Relaxed structures: MgScAlTe4

A uniaxial stress strained MgScAlTe4 along [110]. Positive strain is tensile. The atoms and the rest of the lattice relaxed, so that the only stress is the imposed one.

MgScAlTe4 (I-4), relaxed in HSE06 (VASP):
{"group": "I-4", "cell": {"a": 6.211, "c": 12.616}, "sites": [["Al", "2b", 0, 0, 0.5], ["Mg", "2a", 0, 0, 0], ["Sc", "2d", 0, 0.5, 0.75], ["Te", "8g", 0.2219, 0.252, 0.3729]]}

MgScAlTe4 (I-4), -1% uniaxial strain along [110], relaxed in HSE06 (VASP):
{"group": "C2", "cell": {"a": 8.696, "b": 12.682, "c": 6.175, "beta": 134.65}, "sites": [["Al", "2a", 0, 0.4999, 0], ["Mg", "2a", 0, 0.0009, 0], ["Sc", "2b", 0, 0.7508, 0.5], ["Te", "4c", 0.222, 0.3726, 0.9687], ["Te", "4c", 0.2478, 0.1266, 0.5269]]}

MgScAlTe4 (I-4), -1% uniaxial strain along [110], relaxed in PBEsol (VASP):
{"group": "C2", "cell": {"a": 8.614, "b": 12.396, "c": 6.118, "beta": 134.65}, "sites": [["Al", "2a", 0, 0.4998, 0], ["Mg", "2a", 0, 0.001, 0], ["Sc", "2b", 0, 0.7511, 0.5], ["Te", "4c", 0.2151, 0.368, 0.9542], ["Te", "4c", 0.2408, 0.1311, 0.5264]]}

MgScAlTe4 (I-4), -1% uniaxial strain along [110], relaxed in r2SCAN (VASP):
{"group": "C2", "cell": {"a": 8.702, "b": 12.706, "c": 6.179, "beta": 134.66}, "sites": [["Al", "2a", 0, 0.4999, 0], ["Mg", "2a", 0, 0.0009, 0], ["Sc", "2b", 0, 0.7508, 0.5], ["Te", "4c", 0.2223, 0.3726, 0.9688], ["Te", "4c", 0.2476, 0.1266, 0.5263]]}

MgScAlTe4 (I-4), -0.5% uniaxial strain along [110], relaxed in HSE06 (VASP):
{"group": "C2", "cell": {"a": 8.74, "b": 12.649, "c": 6.193, "beta": 134.83}, "sites": [["Al", "2a", 0, 0.5, 0], ["Mg", "2a", 0, 0.0004, 0], ["Sc", "2b", 0, 0.7504, 0.5], ["Te", "4c", 0.2219, 0.3728, 0.9692], ["Te", "4c", 0.2479, 0.1268, 0.5265]]}

MgScAlTe4 (I-4), -0.5% uniaxial strain along [110], relaxed in PBEsol (VASP):
{"group": "C2", "cell": {"a": 8.657, "b": 12.357, "c": 6.136, "beta": 134.83}, "sites": [["Al", "2a", 0, 0.4999, 0], ["Mg", "2a", 0, 0.0005, 0], ["Sc", "2b", 0, 0.7505, 0.5], ["Te", "4c", 0.2151, 0.3681, 0.9549], ["Te", "4c", 0.2406, 0.1314, 0.5259]]}

MgScAlTe4 (I-4), -0.5% uniaxial strain along [110], relaxed in r2SCAN (VASP):
{"group": "C2", "cell": {"a": 8.746, "b": 12.671, "c": 6.197, "beta": 134.83}, "sites": [["Al", "2a", 0, 0.5, 0], ["Mg", "2a", 0, 0.0004, 0], ["Sc", "2b", 0, 0.7504, 0.5], ["Te", "4c", 0.2222, 0.3727, 0.9693], ["Te", "4c", 0.2477, 0.1269, 0.5259]]}

MgScAlTe4 (I-4), +0.5% uniaxial strain along [110], relaxed in HSE06 (VASP):
{"group": "C2", "cell": {"a": 8.784, "b": 12.578, "c": 6.225, "beta": 134.84}, "sites": [["Al", "2a", 0, 0.5, 0], ["Mg", "2a", 0, 0.9996, 0], ["Sc", "2b", 0, 0.2497, 0.5], ["Te", "4c", 0.2223, 0.6273, 0.9704], ["Te", "4c", 0.2485, 0.8731, 0.5268]]}

MgScAlTe4 (I-4), +0.5% uniaxial strain along [110], relaxed in PBEsol (VASP):
{"group": "C2", "cell": {"a": 8.699, "b": 12.277, "c": 6.165, "beta": 134.83}, "sites": [["Al", "2a", 0, 0.5001, 0], ["Mg", "2a", 0, 0.9995, 0], ["Sc", "2b", 0, 0.2495, 0.5], ["Te", "4c", 0.2153, 0.6321, 0.9557], ["Te", "4c", 0.2411, 0.8684, 0.5262]]}

MgScAlTe4 (I-4), +0.5% uniaxial strain along [110], relaxed in r2SCAN (VASP):
{"group": "C2", "cell": {"a": 8.789, "b": 12.602, "c": 6.228, "beta": 134.83}, "sites": [["Al", "2a", 0, 0.5, 0], ["Mg", "2a", 0, 0.9996, 0], ["Sc", "2b", 0, 0.2496, 0.5], ["Te", "4c", 0.2226, 0.6273, 0.9703], ["Te", "4c", 0.2483, 0.8731, 0.5261]]}

MgScAlTe4 (I-4), +1% uniaxial strain along [110], relaxed in HSE06 (VASP):
{"group": "C2", "cell": {"a": 8.784, "b": 12.543, "c": 6.238, "beta": 134.67}, "sites": [["Al", "2a", 0, 0.5, 0], ["Mg", "2a", 0, 0.9992, 0], ["Sc", "2b", 0, 0.2493, 0.5], ["Te", "4c", 0.2228, 0.6275, 0.971], ["Te", "4c", 0.2491, 0.8733, 0.5274]]}

MgScAlTe4 (I-4), +1% uniaxial strain along [110], relaxed in PBEsol (VASP):
{"group": "C2", "cell": {"a": 8.698, "b": 12.236, "c": 6.178, "beta": 134.67}, "sites": [["Al", "2a", 0, 0.5001, 0], ["Mg", "2a", 0, 0.9991, 0], ["Sc", "2b", 0, 0.2489, 0.5], ["Te", "4c", 0.2157, 0.6324, 0.9559], ["Te", "4c", 0.2417, 0.8685, 0.5268]]}

MgScAlTe4 (I-4), +1% uniaxial strain along [110], relaxed in r2SCAN (VASP):
{"group": "C2", "cell": {"a": 8.79, "b": 12.562, "c": 6.242, "beta": 134.68}, "sites": [["Al", "2a", 0, 0.5, 0], ["Mg", "2a", 0, 0.9992, 0], ["Sc", "2b", 0, 0.2493, 0.5], ["Te", "4c", 0.2231, 0.6275, 0.9709], ["Te", "4c", 0.2488, 0.8732, 0.5268]]}

MgScAlTe4 (I-4), +1% uniaxial strain along [110], other dimensions held, relaxed in HSE06 (VASP):
{"group": "C2", "cell": {"a": 8.784, "b": 12.614, "c": 6.242, "beta": 134.71}, "sites": [["Al", "2a", 0, 0.5, 0], ["Mg", "2a", 0, 0.0008, 0], ["Sc", "2b", 0, 0.2506, 0.5], ["Te", "4c", 0.2225, 0.6263, 0.4726], ["Te", "4c", 0.2491, 0.873, 0.9726]]}

MgScAlTe4 (I-4), +1% uniaxial strain along [110], other dimensions held, relaxed in PBEsol (VASP):
{"group": "C2", "cell": {"a": 8.701, "b": 12.318, "c": 6.183, "beta": 134.71}, "sites": [["Al", "2a", 0, 0.4999, 0], ["Mg", "2a", 0, 0.0009, 0], ["Sc", "2b", 0, 0.251, 0.5], ["Te", "4c", 0.2158, 0.6309, 0.4732], ["Te", "4c", 0.2413, 0.8682, 0.9578]]}

MgScAlTe4 (I-4), +1% uniaxial strain along [110], other dimensions held, relaxed in r2SCAN (VASP):
{"group": "C2", "cell": {"a": 8.79, "b": 12.636, "c": 6.247, "beta": 134.71}, "sites": [["Al", "2a", 0, 0.5, 0], ["Mg", "2a", 0, 0.0008, 0], ["Sc", "2b", 0, 0.2507, 0.5], ["Te", "4c", 0.2228, 0.6263, 0.4733], ["Te", "4c", 0.2487, 0.8729, 0.9725]]}
